Relaxed surfaces of Sr6Zn3Ge2Ga2Se16 (I213)

Miller indices refer to the conventional cell with roughly a = 14.5 Å. A slab's termination, or an adsorbate's site, needn't be the most stable one. Unless it was free, the lattice is the bulk crystal's, which may come from another functional.

A (201) slab (16 Ga, 16 Ge, 128 Se, 48 Sr and 24 Zn atoms), relaxed in r2SCAN+rVV10 with the first 102 atoms held:
232
Lattice="14.53 0 0 0 32.4902 0 0 0 29.6955" pbc="T T F"
Se 1.982 9.882 11.941
Se 0.942 0.313 11.965
Ga 4.007 27.784 12.101
Se 8.96 17.003 12.248
Se 13.588 24.523 12.279
Zn 3.633 4.818 12.383
Se 9.181 25.314 12.366
Se 5.349 0.857 12.545
Se 5.57 8.772 12.465
Se 5.625 24.109 12.598
Se 2.453 26.009 12.64
Ge 0.361 22.582 12.739
Se 12.077 1.492 12.937
Se 12.548 11.991 12.996
Sr 10.898 6.273 13.11
Ge 6.904 6.983 13.062
Se 13.36 8.387 13.114
Se 4.605 16.921 13.055
Zn 0 10.587 13.168
Sr 0.252 14.621 13.223
Zn 5.387 14.621 13.223
Sr 10.7 14.621 13.223
Zn 1.878 30.866 13.223
Sr 7.013 30.866 13.223
Sr 11.095 30.866 13.223
Zn 0 18.654 13.279
Se 13.36 20.855 13.332
Sr 10.898 22.969 13.336
Se 4.605 12.32 13.392
Ge 6.904 22.258 13.385
Se 12.548 17.25 13.45
Se 12.077 27.749 13.51
Ge 0.361 6.66 13.708
Se 2.453 3.233 13.807
Se 5.625 5.132 13.848
Se 5.349 28.384 13.901
Se 5.57 20.469 13.981
Se 9.181 3.927 14.08
Zn 3.633 24.423 14.063
Se 13.588 4.718 14.167
Se 8.96 12.238 14.198
Ga 4.007 1.457 14.345
Se 1.982 19.359 14.505
Se 9.925 19.873 14.531
Se 0.942 28.928 14.482
Sr 7.265 26.105 14.622
Ga 10.523 2.127 14.68
Sr 7.265 17.958 14.671
Se 1.64 23.062 14.691
Se 8.435 7.544 14.799
Sr 3.633 9.571 14.759
Sr 10.898 9.924 14.936
Se 1.17 11.95 14.896
Sr 0 1.536 15.024
Ga 3.258 17.367 15.015
Se 8.905 28.922 15.005
Sr 0 25.879 15.073
Se 9.247 0.135 15.19
Se 8.207 23.056 15.214
Se 2.66 32.111 15.165
Ga 11.272 18.037 15.35
Se 1.695 7.256 15.497
Se 6.323 14.776 15.528
Se 1.916 15.567 15.615
Zn 10.898 27.561 15.632
Se 12.835 31.515 15.714
Se 12.89 14.362 15.847
Se 12.614 23.6 15.794
Se 9.718 16.261 15.889
Ge 7.626 12.834 15.988
Se 5.283 2.244 16.245
Se 4.812 24.236 16.186
Se 11.87 7.174 16.304
Ge 14.169 29.726 16.311
Zn 7.265 0.84 16.417
Sr 3.633 29.016 16.359
Se 6.095 31.13 16.363
Sr 3.435 4.874 16.472
Sr 7.517 4.874 16.472
Zn 12.652 4.874 16.472
Zn 7.265 8.907 16.528
Sr 3.83 21.119 16.472
Zn 9.143 21.119 16.472
Sr 14.278 21.119 16.472
Se 11.87 2.573 16.641
Se 6.095 11.108 16.581
Ge 14.169 12.511 16.634
Sr 3.633 13.222 16.585
Se 5.283 7.503 16.699
Se 4.812 18.002 16.759
Ge 7.626 29.403 16.957
Se 9.718 25.976 17.056
Se 12.89 27.875 17.097
Se 12.835 10.722 17.23
Se 12.614 18.637 17.15
Zn 10.898 14.676 17.312
Se 1.916 26.67 17.329
Se 1.695 2.491 17.447
Se 6.323 27.461 17.416
Ga 11.272 24.2 17.594
Se 8.207 19.181 17.731
Se 9.247 9.612 17.754
Se 8.314 31.17 7.46
Se 0.998 16.038 7.922
Se 10.248 7.185 8.041
Se 1.879 6.931 8.123
Se 1.197 31.385 8.389
Se 8.994 16.624 8.585
Sr 0.024 13.155 8.83
Se 12.415 18.419 8.838
Se 6.144 1.629 8.9
Se 1.746 2.838 8.892
Ga 2.656 4.92 9.023
Se 5.369 22.336 9.023
Sr 10.749 31.238 9.046
Se 12.755 1.168 9.245
Ga 10.729 5.234 9.212
Se 12.892 10.698 9.163
Se 9.614 3.222 9.321
Ge 7.36 32.204 9.268
Ge 14.014 16.866 9.468
Se 4.804 11.157 9.585
Zn 10.403 15.072 9.659
Se 11.931 26.558 9.721
Se 5.922 18.396 9.847
Sr 14.017 20.595 9.944
Sr 3.47 0.407 9.961
Sr 14.166 7.998 9.992
Sr 3.88 8.188 10.034
Se 11.407 22.108 10.02
Ge 14.292 31.992 10.021
Zn 9.529 7.918 10.118
Sr 3.508 16.013 10.056
Zn 6.582 20.683 10.11
Sr 7.522 24.298 10.107
Se 4.721 5.122 10.23
Se 5.483 26.819 10.203
Zn 12.071 24.301 10.306
Sr 3.646 24.413 10.283
Zn 7.036 28.642 10.332
Se 5.833 30.653 10.299
Se 12.769 15.055 10.439
Ge 7.535 16.606 10.417
Se 12.546 5.492 10.64
Se 9.742 13.004 10.563
Zn 10.912 1.797 10.777
Se 6.242 14.645 10.767
Ga 11.461 11.292 10.928
Se 12.922 30.218 10.859
Se 1.98 13.671 10.967
Se 1.866 22.058 10.974
Se 1.014 17.91 11.107
Se 9.254 29.03 11.132
Se 8.985 0.145 11.193
Se 8.19 6.185 11.245
Sr 14.483 3.241 11.289
Se 2.577 29.495 11.288
Sr 7.207 3.138 11.44
Ga 3.395 11.756 11.358
Sr 10.774 19.238 11.531
Sr 14.474 27.771 11.46
Se 8.33 21.607 11.56
Se 9.909 9.567 11.742
Sr 7.151 11.433 11.652
Ga 10.578 27.097 11.658
Se 1.588 6.162 11.775
Sr 3.631 19.616 11.876
Sr 10.896 32.369 17.82
Se 8.853 13.332 17.92
Sr 14.416 8.061 18.044
Se 2.644 9.927 17.954
Ga 3.312 24.887 18.037
Se 1.065 30.377 18.136
Sr 3.509 0.256 18.165
Sr 7.209 24.213 18.235
Ga 10.66 7.738 18.337
Sr 14.472 16.357 18.255
Sr 7.218 16.253 18.407
Se 9.842 22.489 18.407
Se 0.925 13.309 18.451
Se 1.72 19.349 18.502
Se 8.279 1.584 18.589
Se 1.989 22.954 18.563
Se 9.245 5.823 18.728
Se 9.131 29.926 18.721
Ga 4.196 8.202 18.767
Se 5.657 21.767 18.837
Se 13.507 4.849 18.929
Zn 3.647 17.697 18.918
Se 2.477 6.49 19.133
Se 5.281 14.002 19.055
Ge 0.27 2.888 19.278
Se 5.504 4.439 19.256
Se 13.098 21.331 19.396
Zn 14.302 23.342 19.363
Sr 10.911 27.572 19.413
Zn 4.806 27.683 19.389
Se 11.986 14.372 19.465
Se 12.748 25.165 19.493
Sr 10.773 3.481 19.64
Zn 2.264 11.576 19.577
Sr 0.257 27.686 19.589
Zn 13.847 31.301 19.585
Sr 11.145 11.307 19.661
Sr 6.901 11.496 19.704
Sr 10.735 19.087 19.735
Ge 7.027 19.993 19.674
Se 4.142 29.876 19.675
Se 13.188 1.098 19.848
Sr 6.752 31.389 19.751
Zn 3.138 4.422 20.036
Se 4.666 25.426 19.974
Se 12.069 8.337 20.11
Ge 6.749 2.629 20.227
Se 2.349 16.272 20.375
Ge 0.095 19.781 20.427
Se 5.627 8.796 20.532
Ga 3.464 14.261 20.483
Se 5.489 18.326 20.451
Sr 3.484 20.746 20.649
Ga 9.921 14.574 20.672
Se 12.634 29.648 20.673
Se 9.011 16.656 20.804
Se 13.409 17.865 20.795
Se 5.15 1.075 20.858
Sr 7.289 6.339 20.866
Se 1.729 2.87 21.11
Se 8.462 20.599 21.306
Se 9.144 12.563 21.572
Se 2.983 12.309 21.655
Se 8.263 3.456 21.773
Se 1.049 20.814 22.235

A (312) slab (12 Ga, 12 Ge, 96 Se, 36 Sr and 18 Zn atoms), relaxed in r2SCAN+rVV10 with the first 76 atoms held:
174
Lattice="12.5834 0 0 4.1945 31.3885 0 0 0 29.3151" pbc="T T F"
Sr 4.081 4.636 11.96
Se 6.002 7.29 12.123
Se 13.847 22.334 12.053
Se 12.311 6.984 12.158
Se 1.025 3.498 12.32
Se 10.196 19.523 12.281
Se 4.293 12.276 12.395
Zn 11.571 21.532 12.376
Ga 1.881 12.447 12.507
Se 3.922 19.706 12.529
Se 7.41 22.943 12.683
Sr 14.826 30.984 12.743
Se 7.31 3.908 12.845
Sr 4.308 23.103 12.772
Se 5.301 30.982 12.931
Se 3.922 15.909 12.975
Se 10.196 15.785 13.258
Zn 13.596 8.736 13.38
Ga 1.881 1.664 13.648
Se 4.293 1.847 13.557
Se 7.573 0.182 13.657
Zn 7.376 6.204 13.815
Se 7.573 13.196 13.787
Ge 4.82 17.936 13.848
Se 7.13 17.936 13.848
Ga 11.135 17.936 13.848
Se 13.459 17.936 13.848
Sr 8.503 25.631 13.796
Se 9.414 28.721 13.758
Zn 5.207 13.974 13.882
Se 15.699 28.061 13.852
Se 9.495 9.966 13.955
Se 11.605 25.634 13.978
Se 3.379 9.043 14.101
Sr 6.437 10.128 14.051
Se 10.555 2.491 14.287
Zn 9.402 31.099 14.284
Ge 8.18 2.354 14.428
Se 9.653 6.082 14.672
Se 13.69 12.861 14.659
Sr 8.275 20.708 14.661
Sr 10.632 12.697 14.752
Se 11.505 21.839 14.848
Se 5.458 25.392 14.821
Se 3.216 5.232 14.884
Sr 12.469 28.464 14.925
Sr 6.146 28.78 14.887
Sr 12.697 5.075 14.978
Sr 14.535 20.583 14.954
Ga 10.27 8.31 15.39
Se 14.75 23.797 15.356
Ge 12.375 23.987 15.404
Zn 15.765 26.073 15.355
Se 5.22 21.59 15.467
Ge 3.986 7.29 15.597
Se 12.681 8.297 15.594
Sr 14.535 15.655 15.588
Se 6.361 7.343 15.786
Sr 8.275 15.847 15.843
Se 1.264 2.156 15.936
Se 3.922 18.194 16.041
Se 10.196 18.5 16.007
Se 5.22 14.708 16.204
Se 14.391 30.734 16.164
Zn 11.571 1.353 16.259
Se 8.487 23.487 16.278
Ga 6.075 23.657 16.391
Se 8.117 30.916 16.412
Se 7.41 2.765 16.567
Sr 2.243 10.805 16.626
Sr 4.308 2.924 16.655
Se 11.505 15.119 16.729
Se 5.301 10.804 16.814
Se 8.117 27.119 16.859
Se 14.391 26.995 17.141
Zn 5.207 19.946 17.263
Se 13.438 30.57 7.733
Se 0.282 1.122 8.463
Ga 10.63 0.643 8.885
Se 13.727 19.683 8.886
Se 7.134 23.943 8.982
Se 12.286 4.737 9.089
Sr 10.776 19.693 9.305
Se 4.978 17.462 9.617
Se 11.139 16.788 9.661
Se 7.677 20.257 9.705
Zn 13.654 29.333 9.693
Se 3.674 2.424 9.759
Se 3.002 6.773 9.837
Se 4.338 21.984 9.774
Zn 1.327 2.801 9.888
Se 9.374 30.097 9.879
Se 7.367 14.352 9.959
Zn 5.215 19.749 10.115
Sr 6.444 30.734 10.129
Ga 14.79 21.228 10.151
Se 16.057 29.223 10.225
Ge 0.886 6.235 10.286
Sr 4.417 14.655 10.26
Se 10.587 22.678 10.41
Zn 7.394 25.777 10.396
Ge 8.167 22.467 10.476
Se 9.483 1.662 10.661
Sr 6.268 1.27 10.897
Se 13.885 14.237 10.917
Sr 14.328 17.462 10.913
Se 9.697 26.232 10.906
Se 7.396 10.546 10.953
Sr 8.211 17.122 10.997
Se 15.671 25.363 10.973
Sr 4.174 9.394 11.131
Sr 12.572 25.157 11.13
Sr 10.48 9.787 11.206
Zn 11.492 15.021 11.197
Se 10.494 12.717 11.422
Ga 10.115 28.535 11.415
Ge 8.101 12.755 11.453
Se 13.636 10.335 11.55
Se 12.586 28.435 11.6
Ge 3.896 27.388 11.668
Se 6.309 27.491 11.71
Sr 10.463 4.292 11.766
Se 8.522 12.949 17.294
Sr 8.231 5.566 17.445
Ga 6.128 12.891 17.497
Se 11.201 29.341 17.539
Se 11.84 11.43 17.559
Se 3.171 7.833 17.723
Se 9.57 8.402 17.722
Zn 11.6 17.348 17.74
Se 11.803 24.332 17.713
Sr 10.654 21.304 17.794
Se 4.971 28.917 17.801
Ge 8.896 29.164 17.792
Zn 9.328 25.05 17.947
Ga 15.218 29.139 17.914
Se 11.61 5.34 18.003
Se 7.612 20.367 18.047
Se 13.732 21.208 18.016
Se 2.125 13.751 18.139
Sr 15.035 23.968 18.292
Zn 9.636 10.862 18.445
Sr 8.543 0.387 18.452
Ge 12.304 13.626 18.477
Ge 12.772 3.497 18.641
Se 13.887 17.226 18.609
Se 5.38 24.171 18.626
Sr 1.864 0.149 18.654
Sr 4.312 16.25 18.716
Ga 14.825 19.321 18.737
Se 11.531 1.546 18.828
Sr 12.673 8.304 18.786
Ge 8.55 18.423 18.782
Se 5.617 4.761 18.86
Se 7.487 16.427 18.896
Sr 6.572 9.083 18.964
Se 2.339 3.319 19.332
Sr 12.082 27.174 19.326
Zn 3.66 5.938 19.387
Se 4.416 19.412 19.511
Sr 6.724 26.818 19.492
Zn 3.41 12.329 19.653
Se 10.627 18.639 19.687
Se 5.484 13.469 19.832
Se 8.177 29.634 19.949
Se 14.125 29.534 19.979
Se 1.988 10.536 20.144
Se 9.512 25.697 20.185
Sr 8.636 13.519 20.276
Se 8.694 10.6 20.551
Se 11.603 14.169 20.551
Se 1.928 6.76 20.866
Ga 3.269 8.704 20.963
Se 5.388 8.753 21.646

A (110) slab (8 Ga, 8 Ge, 64 Se, 24 Sr and 12 Zn atoms), relaxed in r2SCAN+rVV10 with the first 30 atoms held:
116
Lattice="14.53 0 0 0 20.5486 0 0 0 25.6743" pbc="T T F"
Zn 10.898 3.809 11.597
Zn 3.633 14.083 11.597
Se 12.89 5.298 11.762
Se 5.625 15.573 11.762
Se 2.453 0.479 12.123
Se 9.718 10.753 12.123
Se 6.323 5.47 12.256
Se 13.588 15.744 12.256
Se 9.181 0 12.696
Sr 7.265 2.39 12.659
Se 1.916 10.274 12.696
Sr 0 12.665 12.659
Sr 0.252 7.706 12.837
Zn 5.387 7.706 12.837
Sr 10.7 7.706 12.837
Sr 3.435 17.98 12.837
Sr 7.517 17.98 12.837
Zn 12.652 17.98 12.837
Sr 0 2.747 13.015
Se 1.916 5.137 12.978
Sr 7.265 13.021 13.015
Se 9.181 15.411 12.978
Se 6.323 9.942 13.418
Se 13.588 20.216 13.418
Se 9.718 4.658 13.551
Se 2.453 14.932 13.551
Se 12.89 10.113 13.912
Se 5.625 20.387 13.912
Zn 3.633 1.328 14.077
Zn 10.898 11.603 14.077
Se 12.513 5.218 7.771
Se 5.438 15.389 7.803
Se 9.98 10.553 8.136
Sr 14.343 12.793 8.21
Se 2.434 0.112 8.265
Sr 10.858 2.678 8.279
Se 6.205 5.736 8.321
Sr 10.792 7.71 8.343
Se 13.515 15.782 8.316
Sr 3.793 17.79 8.346
Se 9.354 0.128 8.614
Se 1.838 10.525 8.705
Zn 2.709 2.467 8.773
Zn 7.659 19.297 9.411
Se 0.535 3.02 9.538
Se 1.159 6.76 9.504
Zn 0.284 9.013 9.505
Se 4.927 2.604 9.62
Ge 13.966 5.162 9.624
Ge 6.795 15.313 9.654
Se 8.434 17.087 9.722
Se 8.243 13.487 9.928
Sr 7.327 10.35 10.043
Se 1.723 13.97 10.1
Ga 3.937 0.515 10.233
Se 8.866 3.714 10.163
Ge 7.488 5.705 10.186
Ga 11.133 10.819 10.173
Ge 0.299 15.84 10.231
Sr 14.506 20.317 10.315
Se 12.484 12.71 10.445
Sr 10.927 15.374 10.388
Se 1.625 17.764 10.395
Se 5.478 19.223 10.406
Sr 3.832 5.428 10.461
Se 8.8 7.623 10.497
Se 12.651 8.829 10.461
Se 4.65 8.399 10.573
Se 11.924 18.504 10.576
Se 12.082 1.775 10.844
Ga 3.266 10.352 10.763
Se 4.834 12.146 10.81
Ga 10.505 20.429 10.768
Se 12.082 13.636 14.83
Se 4.834 3.265 14.864
Ga 3.266 5.06 14.911
Ga 10.505 15.531 14.906
Se 4.65 7.013 15.101
Se 11.924 17.456 15.098
Se 12.484 2.701 15.23
Se 12.651 6.583 15.213
Se 8.8 7.788 15.178
Sr 3.832 9.984 15.214
Sr 10.927 0.038 15.286
Se 5.478 16.737 15.269
Se 1.625 18.196 15.28
Ga 3.937 14.896 15.441
Sr 14.506 15.643 15.359
Ge 0.299 20.12 15.443
Ga 11.133 4.592 15.501
Ge 7.488 9.707 15.488
Se 8.866 11.698 15.511
Se 1.723 1.441 15.575
Sr 7.327 5.062 15.631
Se 8.243 1.925 15.746
Ge 6.795 0.099 16.021
Se 8.434 18.873 15.952
Ge 13.966 10.25 16.05
Se 0.535 12.391 16.136
Se 4.927 12.808 16.054
Zn 0.284 6.398 16.169
Se 1.159 8.652 16.17
Zn 7.659 16.663 16.264
Zn 2.709 12.945 16.901
Se 1.838 4.886 16.969
Se 9.354 15.283 17.061
Sr 10.792 7.701 17.331
Sr 3.793 18.17 17.328
Se 6.205 9.675 17.353
Sr 10.858 12.734 17.395
Se 2.434 15.299 17.41
Se 13.515 20.178 17.359
Sr 14.343 2.618 17.464
Se 9.98 4.859 17.538
Se 5.438 0.022 17.871
Se 12.513 10.193 17.903

A (211) slab (8 Ga, 8 Ge, 64 Se, 24 Sr and 12 Zn atoms), relaxed in r2SCAN+rVV10 with the first 43 atoms held:
116
Lattice="12.5834 0 0 0 20.5486 0 0 0 28.053" pbc="T T F"
Sr 10.341 2.569 12.629
Sr 4.081 7.706 12.674
Sr 10.632 18.158 12.732
Sr 4.308 12.703 12.755
Sr 4.081 2.708 12.916
Sr 10.341 7.527 12.938
Se 7.41 12.672 12.934
Se 1.106 18.121 12.917
Se 1.025 1.522 13.055
Se 7.31 8.781 13.072
Se 11.505 15.079 13.269
Se 5.22 15.744 13.302
Se 7.31 1.826 13.648
Se 12.311 4.976 13.554
Se 6.002 5.283 13.578
Se 1.025 8.42 13.632
Se 1.264 12.275 13.716
Se 7.573 18.561 13.741
Se 10.555 10.607 13.94
Ge 8.18 10.785 14.023
Ga 1.881 20.019 14.012
Se 4.293 20.216 13.957
Zn 5.207 17.98 14.267
Zn 11.571 12.843 14.369
Sr 8.275 15.272 14.399
Sr 1.952 15.59 14.421
Se 10.555 0.161 14.795
Se 4.293 10.128 14.787
Ge 8.18 0 14.908
Ga 1.881 10.274 14.93
Zn 7.376 3.897 15.034
Zn 1.013 6.465 15.085
Se 3.216 2.74 15.9
Se 9.653 3.615 15.852
Se 3.379 6.63 15.852
Se 9.495 7.564 15.883
Sr 0.114 2.569 15.962
Sr 6.437 7.706 16.007
Se 3.922 13.585 16.044
Se 10.196 17.266 16.045
Se 7.573 10.768 16.328
Se 10.196 13.411 16.298
Se 3.922 17.399 16.323
Se 9.644 18.842 7.698
Se 2.78 12.041 7.761
Se 6.396 10.365 8.607
Se 0.676 20.505 8.997
Ge 4.263 10.875 9.079
Ga 10.98 20.013 9.216
Zn 3.196 13.652 9.435
Zn 9.399 17.28 9.405
Se 11.471 12.889 9.938
Se 11.8 16.788 9.864
Se 5.107 17.985 9.902
Sr 8.388 12.502 10.031
Se 5.503 13.913 9.993
Se 3.926 1.476 10.093
Se 12.321 3.485 10.119
Se 5.845 7.028 10.121
Sr 2.093 18.028 10.101
Zn 7.549 8.656 10.332
Se 9.621 9.744 10.291
Se 5.974 2.812 10.399
Se 12.225 7.239 10.482
Zn 1.34 1.782 10.558
Ge 12.236 14.767 10.993
Ga 5.931 16.103 10.978
Sr 12.574 10.246 11.137
Se 3.254 10.298 11.064
Se 2.076 14.896 11.121
Se 8.377 15.942 11.072
Sr 6.487 20.396 11.133
Se 9.678 20.539 11.096
Se 9.099 4.962 11.281
Ga 6.825 5.233 11.291
Ge 0.642 5.309 11.302
Se 2.937 5.189 11.506
Se 1.249 20.049 16.351
Zn 5.224 11.551 16.538
Zn 11.523 19.293 16.631
Sr 4.291 0.071 16.971
Ge 3.96 4.616 16.994
Ga 10.241 5.658 16.967
Sr 10.676 10.172 16.961
Se 6.342 4.627 17.176
Se 0.08 5.649 17.191
Se 7.418 20.41 17.19
Se 1.137 10.435 17.261
Se 0.783 15.354 17.265
Se 7.065 15.551 17.26
Ga 11.023 15.397 17.425
Ge 4.751 15.451 17.378
Sr 2.11 7.84 18.441
Sr 8.586 2.396 18.462
Sr 2.252 13.05 18.478
Sr 8.26 13.146 18.621
Sr 1.812 17.845 18.604
Sr 8.759 17.831 18.58
Se 11.655 2.251 18.916
Se 5.316 7.949 19.022
Se 5.429 11.82 19.049
Se 11.59 19.105 19.115
Ga 6.649 9.815 19.181
Se 3.182 4.653 19.336
Se 9.351 5.574 19.37
Se 3.9 15.462 19.545
Se 10.122 15.323 19.625
Se 2.672 0.333 19.689
Zn 10.206 7.813 19.83
Se 8.943 9.922 19.771
Zn 4.036 2.26 19.882
Sr 12.387 4.932 20.03
Sr 6.24 5.256 20.086
Ge 0.058 0.506 20.323
Se 6.282 2.304 20.516
Se 12.428 7.938 20.516

A (321) slab (12 Ga, 12 Ge, 96 Se, 36 Sr and 18 Zn atoms), relaxed in r2SCAN+rVV10 with the first 63 atoms held:
174
Lattice="12.5834 0 0 -4.1945 31.3885 0 0 0 26.8341" pbc="T T F"
Se 6.002 21.763 11.367
Ge 3.986 29.035 11.352
Sr 4.308 10.528 11.638
Sr 6.437 18.341 11.609
Se 9.495 18.528 11.583
Se 1.025 6.155 11.69
Se 7.41 10.463 11.808
Se 6.002 25.597 11.848
Se -0.272 25.674 12.146
Zn 7.376 1.449 12.212
Se 10.555 8.245 12.406
Ge 8.18 8.405 12.521
Se 1.264 9.926 12.501
Se -1.079 12.763 12.592
Sr -1.952 15.889 12.647
Zn 1.013 3.962 12.748
Se 5.22 13.411 12.75
Ge 0.626 23.541 12.714
Se 2.936 23.541 12.714
Ga 6.94 23.541 12.714
Se 9.264 23.541 12.714
Zn 7.376 27.427 12.681
Se -2.931 28.292 12.679
Se 3.216 0.15 12.844
Se 1.106 15.818 12.821
Sr -4.081 31.358 12.873
Se 9.653 1.018 12.963
Se 4.293 7.615 13.147
Zn -1.013 10.36 13.25
Ga 1.881 7.732 13.315
Se 3.379 3.979 13.531
Sr -2.243 20.778 13.483
Se 3.216 28.623 13.491
Sr 0.114 28.738 13.632
Se 9.495 4.89 13.739
Sr 8.275 12.739 13.738
Se 7.573 16.094 13.714
Se 1.025 19.669 13.703
Sr 1.952 13.047 13.82
Sr 4.081 20.861 13.791
Sr 6.437 5.006 13.887
Zn 5.207 15.424 14.121
Se 4.293 17.677 14.239
Ge 3.986 1.796 14.27
Ga 1.881 17.474 14.256
Se 7.31 19.856 14.343
Se 6.361 1.776 14.466
Ga 10.27 2.82 14.456
Sr 4.081 25.814 14.498
Se 0.098 2.733 14.641
Sr -2.243 25.589 14.723
Se 7.573 7.952 14.781
Se -0.272 22.967 14.846
Se 6.002 23.264 14.928
Se 3.922 10.773 15.034
Se 7.31 26.795 15.092
Zn 5.207 8.64 15.158
Ge 8.18 17.825 15.235
Se -2.028 18.004 15.155
Se 10.196 10.553 15.251
Sr 10.632 7.131 15.492
Se 1.106 7.317 15.467
Sr 4.308 30.706 15.521
Se 5.192 29.502 7.413
Se 9.149 17.551 7.834
Se 6.246 5.548 7.871
Se 3.401 21.835 7.91
Sr 2.41 29.191 8.092
Se -0.534 6.038 8.281
Sr 0.369 21.845 8.277
Se 9.553 8.52 8.446
Se 3.014 4.226 8.509
Se -2.675 21.335 8.54
Se 6.988 24.065 8.494
Se 0.942 24.791 8.539
Se 6.491 19.547 8.593
Zn 7.878 7.032 8.665
Zn 7.518 21.781 8.672
Se -1.051 11.486 8.767
Se -3.09 27.117 8.778
Sr 6.515 27.173 8.817
Se 9.357 3.184 8.91
Zn 3.161 11.445 8.972
Se 5.454 12.183 9.049
Se 3.009 9.094 9.146
Sr 8.483 11.272 9.08
Ga 7.211 3.842 9.189
Sr 10.312 0.193 9.273
Ge 0.954 4.71 9.33
Zn 9.364 15.759 9.277
Se 0.134 18.837 9.267
Ga -2.344 19.026 9.343
Ge 4.585 20.573 9.385
Se -0.81 15.251 9.67
Sr -0.06 8.771 9.768
Se 5.094 16.209 9.849
Sr 4.044 24.1 9.825
Sr -2.611 24.33 9.799
Se -3.321 30.975 9.856
Sr 2.09 16.428 10.017
Zn 0.696 26.574 10.042
Se 3.318 27.155 10.029
Sr 4.271 6.459 10.18
Sr 3.052 1.665 10.257
Ge -0.33 13.026 10.31
Ga -2.413 28.759 10.27
Se 0.035 28.906 10.298
Se 2.082 13.104 10.369
Ga 5.871 14.134 10.481
Se 3.13 31.061 10.456
Se 8.348 14.054 10.622
Se 0.082 2.941 10.686
Sr 10.358 5.385 10.825
Se 5.925 3.071 10.995
Se 3.381 19.344 11.009
Se 7.339 6.616 11.211
Se -0.362 22.013 11.233
Zn 0.929 19.891 11.264
Se 6.35 29.228 11.341
Se 10.412 14.364 15.595
Se 0.894 26.202 15.731
Se 7.368 30.585 15.729
Se 3.863 14.511 16.078
Zn 7.443 21.601 16.093
Se -2.09 28.453 16.347
Se 3.119 1.527 16.442
Sr 2.381 4.686 16.406
Se 0.811 11.992 16.407
Se 1.088 30.028 16.428
Ge 8.15 28.534 16.503
Se 7.042 12.475 16.648
Se 1.326 17.184 16.629
Se 9.576 2.226 16.713
Ga -1.503 12.266 16.679
Ge 4.714 12.352 16.716
Sr 0.056 20.104 16.652
Zn -1.109 16.347 16.789
Se 9.687 21.113 16.843
Zn 1.048 23.953 16.754
Ga 1.985 27.931 16.833
Se 5.46 4.36 16.927
Se 3.244 20.32 16.861
Sr 4.46 17.447 17.139
Se 4.256 27.626 17.092
Se 7.466 17.364 17.425
Zn 9.579 4.411 17.472
Sr 2.21 9.506 17.505
Ge 4.389 22.162 17.519
Se 3.455 24.228 17.541
Sr 0.168 1.316 17.556
Ga 6.396 6.331 17.561
Se 5.376 8.435 17.616
Sr 8.334 9.848 17.551
Sr 6.63 25.183 17.631
Zn -1.231 30.282 17.58
Ga -2.001 23.05 17.763
Se -2.939 25.106 17.761
Se -0.554 4.628 17.9
Se 8.67 6.47 18.148
Sr 5.583 1.122 18.225
Sr 1.399 14.251 18.168
Sr 8.929 14.601 18.223
Se 6.466 21.968 18.409
Se -0.853 8.615 18.48
Zn 5.372 29.327 18.544
Se 0.165 22.65 18.566
Ge 0.263 6.673 18.676
Se 10.188 11.893 18.836
Se 3.781 11.975 18.809
Se 7.467 28.176 18.754
Se 4.101 31.188 18.788
Se 2.464 6.612 19.079
Se -1.06 15.865 19.085
Se 2.622 0.282 19.385
